Relaxed structures from a DFT study of HCHO adsorbed on Si-terminated TaSi2(10-12)

They can include metastable forms and reference structures, such as a clean host or a free molecule. Learned potentials proposed many of the starting structures, and made any amorphous part.

A slab (CH2OSi60Ta27), relaxed in rev-vdW-DF2 with the first 45 atoms held:
91
Lattice="14.3049 0 0 -4.6427 10.6756 0 0 0 22.5" pbc="T T F"
Si 10.787 1.638 6
Si 6.519 2.264 6.038
Si -0.298 5.197 6
Si 9.74 5.822 6.038
Si 2.923 8.755 6
Si -1.344 9.381 6.038
Si 13.721 0.529 6.488
Si 2.636 4.087 6.488
Si 5.857 7.646 6.488
Ta 8.317 0.564 6.88
Si 4.068 1.101 6.86
Ta 11.538 4.123 6.88
Si 7.289 4.66 6.86
Ta 0.454 7.681 6.88
Si 10.509 8.218 6.86
Ta 0.257 3.004 7.31
Ta 3.478 6.563 7.31
Ta 6.698 10.121 7.31
Ta 1.67 0.107 7.74
Ta 4.891 3.665 7.74
Ta 8.112 7.224 7.74
Si 9.069 3.049 7.759
Si -2.015 6.607 7.759
Si 1.205 10.166 7.759
Si 12.182 1.921 8.132
Si 1.098 5.48 8.132
Si 4.319 9.038 8.132
Si 6.761 2.045 8.581
Si 2.493 2.671 8.62
Si 9.981 5.604 8.581
Si 5.714 6.229 8.62
Si -1.103 9.162 8.581
Si 8.935 9.788 8.62
Si 9.695 0.936 9.069
Si -1.389 4.494 9.069
Si 1.831 8.053 9.069
Si 0.042 1.508 9.442
Si 3.263 5.067 9.442
Si 6.483 8.625 9.442
Ta 4.291 0.971 9.461
Ta 7.512 4.53 9.461
Ta 10.733 8.088 9.461
Ta 10.536 3.411 9.891
Ta -0.548 6.97 9.891
Ta 2.672 10.528 9.891
Ta 11.941 0.512 10.292
Si 5.061 3.445 10.334
Ta 0.874 4.07 10.33
Si 8.269 7.003 10.307
Ta 4.087 7.626 10.3
Si -2.831 10.554 10.294
Si 8.188 2.316 10.684
Si 11.403 5.881 10.695
Si 0.33 9.433 10.684
Si 2.787 2.471 11.169
Si 12.786 3.063 11.163
Si 5.964 6.051 11.236
Si 1.699 6.627 11.174
Si 9.137 9.579 11.246
Si 4.902 10.196 11.165
Si 5.636 1.343 11.704
Si 8.875 4.913 11.699
Si -2.223 8.447 11.715
Ta 3.553 4.968 12.048
Ta 6.727 8.545 12.024
Ta 0.319 1.399 12.065
Si 10.396 1.933 12.211
Si -0.706 5.502 12.187
Si 2.518 9.07 12.224
Ta 3.286 0.165 12.348
Ta 6.532 3.825 12.428
Ta 9.756 7.342 12.375
Ta 7.888 0.945 12.845
Ta 11.134 4.471 12.838
Ta 0.055 8.022 12.823
Si 12.225 0.305 12.928
Si 4.317 7.461 12.932
Si 1.147 3.87 12.975
Si 7.437 6.26 13.246
Si -3.744 9.723 13.237
Si 2.913 2.321 13.591
Si 12.865 2.749 13.577
Si 8.855 3.342 13.621
O 4.818 4.124 13.604
Si 1.726 6.247 13.604
Si -2.217 6.865 13.625
Si 4.948 9.845 13.579
Si 0.96 10.447 13.623
C 4.181 3.355 14.64
H 4.924 2.722 15.154
H 3.705 4.046 15.356

A slab (CH2OSi60Ta27), relaxed in rev-vdW-DF2 with the first 45 atoms held:
91
Lattice="14.3049 0 0 -4.6427 10.6756 0 0 0 22.5" pbc="T T F"
Si 10.787 1.638 6
Si 6.519 2.264 6.038
Si -0.298 5.197 6
Si 9.74 5.822 6.038
Si 2.923 8.755 6
Si -1.344 9.381 6.038
Si 13.721 0.529 6.488
Si 2.636 4.087 6.488
Si 5.857 7.646 6.488
Ta 8.317 0.564 6.88
Si 4.068 1.101 6.86
Ta 11.538 4.123 6.88
Si 7.289 4.66 6.86
Ta 0.454 7.681 6.88
Si 10.509 8.218 6.86
Ta 0.257 3.004 7.31
Ta 3.478 6.563 7.31
Ta 6.698 10.121 7.31
Ta 1.67 0.107 7.74
Ta 4.891 3.665 7.74
Ta 8.112 7.224 7.74
Si 9.069 3.049 7.759
Si -2.015 6.607 7.759
Si 1.205 10.166 7.759
Si 12.182 1.921 8.132
Si 1.098 5.48 8.132
Si 4.319 9.038 8.132
Si 6.761 2.045 8.581
Si 2.493 2.671 8.62
Si 9.981 5.604 8.581
Si 5.714 6.229 8.62
Si -1.103 9.162 8.581
Si 8.935 9.788 8.62
Si 9.695 0.936 9.069
Si -1.389 4.494 9.069
Si 1.831 8.053 9.069
Si 0.042 1.508 9.442
Si 3.263 5.067 9.442
Si 6.483 8.625 9.442
Ta 4.291 0.971 9.461
Ta 7.512 4.53 9.461
Ta 10.733 8.088 9.461
Ta 10.536 3.411 9.891
Ta -0.548 6.97 9.891
Ta 2.672 10.528 9.891
Ta 11.947 0.514 10.3
Si 5.055 3.446 10.32
Ta 0.876 4.066 10.302
Si 8.268 6.997 10.303
Ta 4.085 7.631 10.29
Si -2.801 10.572 10.325
Si 8.175 2.318 10.691
Si 11.404 5.884 10.691
Si 0.323 9.438 10.695
Si 12.775 3.091 11.178
Si 5.932 6.022 11.241
Si 1.681 6.646 11.163
Si 9.14 9.556 11.183
Si 4.921 10.198 11.162
Si 2.721 2.445 11.351
Si 8.883 4.923 11.704
Si -2.232 8.506 11.738
Si 5.564 1.351 11.841
Ta 0.256 1.393 12.021
Ta 3.508 5.01 12
Ta 6.733 8.524 12.023
Si 2.56 9.031 12.15
Si 10.406 1.924 12.199
Si -0.697 5.481 12.201
Ta 6.581 3.796 12.374
Ta 9.765 7.336 12.367
Ta 3.259 0.211 12.593
Ta 7.911 0.913 12.832
Ta 11.136 4.48 12.838
Ta 0.056 8.02 12.835
Si 12.232 0.255 12.945
Si 1.088 3.828 12.931
Si 4.357 7.402 12.932
Si 7.37 6.22 13.236
Si 4.284 2.94 13.321
Si -3.967 9.751 13.266
Si 12.715 2.618 13.585
Si 8.877 3.314 13.605
Si 1.729 6.228 13.57
Si -2.209 6.872 13.621
Si 4.947 9.802 13.567
Si 1.133 10.279 13.644
O 3.051 0.851 14.419
C 3.682 2.028 14.907
H 2.966 2.624 15.5
H 4.535 1.762 15.56

A slab (CH2OSi60Ta27), relaxed in rev-vdW-DF2 with the first 45 atoms held:
91
Lattice="14.3049 0 0 -4.6427 10.6756 0 0 0 22.5" pbc="T T F"
Si 10.787 1.638 6
Si 6.519 2.264 6.038
Si -0.298 5.197 6
Si 9.74 5.822 6.038
Si 2.923 8.755 6
Si -1.344 9.381 6.038
Si 13.721 0.529 6.488
Si 2.636 4.087 6.488
Si 5.857 7.646 6.488
Ta 8.317 0.564 6.88
Si 4.068 1.101 6.86
Ta 11.538 4.123 6.88
Si 7.289 4.66 6.86
Ta 0.454 7.681 6.88
Si 10.509 8.218 6.86
Ta 0.257 3.004 7.31
Ta 3.478 6.563 7.31
Ta 6.698 10.121 7.31
Ta 1.67 0.107 7.74
Ta 4.891 3.665 7.74
Ta 8.112 7.224 7.74
Si 9.069 3.049 7.759
Si -2.015 6.607 7.759
Si 1.205 10.166 7.759
Si 12.182 1.921 8.132
Si 1.098 5.48 8.132
Si 4.319 9.038 8.132
Si 6.761 2.045 8.581
Si 2.493 2.671 8.62
Si 9.981 5.604 8.581
Si 5.714 6.229 8.62
Si -1.103 9.162 8.581
Si 8.935 9.788 8.62
Si 9.695 0.936 9.069
Si -1.389 4.494 9.069
Si 1.831 8.053 9.069
Si 0.042 1.508 9.442
Si 3.263 5.067 9.442
Si 6.483 8.625 9.442
Ta 4.291 0.971 9.461
Ta 7.512 4.53 9.461
Ta 10.733 8.088 9.461
Ta 10.536 3.411 9.891
Ta -0.548 6.97 9.891
Ta 2.672 10.528 9.891
Ta 11.946 0.517 10.292
Si 5.046 3.442 10.298
Ta 0.864 4.075 10.304
Si 8.28 7.012 10.309
Ta 4.098 7.626 10.307
Si -2.812 10.562 10.308
Si 8.18 2.324 10.69
Si 11.4 5.873 10.698
Si 0.321 9.438 10.692
Si 2.702 2.459 11.24
Si 12.78 3.091 11.182
Si 1.696 6.644 11.177
Si 9.15 9.589 11.245
Si 4.905 10.198 11.156
Si 5.924 5.995 11.335
Si 5.655 1.359 11.699
Si -2.198 8.487 11.705
Si 8.836 4.899 11.763
Ta 0.295 1.415 12.029
Ta 3.51 4.966 12.032
Ta 6.729 8.563 12.002
Si 10.429 1.904 12.161
Si -0.679 5.478 12.211
Si 2.524 9.031 12.212
Ta 3.342 0.229 12.374
Ta 6.554 3.724 12.425
Ta 9.799 7.362 12.358
Ta 7.93 0.927 12.827
Ta 0.052 8.039 12.841
Si 12.226 0.274 12.925
Si 1.141 3.823 12.949
Ta 11.117 4.47 12.858
Si 4.333 7.416 12.942
Si 4.097 2.659 13.248
Si 7.471 6.431 13.234
Si -3.704 9.787 13.234
Si 12.764 2.653 13.587
Si 1.656 6.189 13.584
Si -2.212 6.863 13.606
Si 4.964 9.824 13.572
Si 1.028 10.444 13.627
Si 8.854 3.259 13.761
O 7.338 4.025 14.48
C 7.212 5.429 14.855
H 6.21 5.562 15.292
H 7.974 5.675 15.614
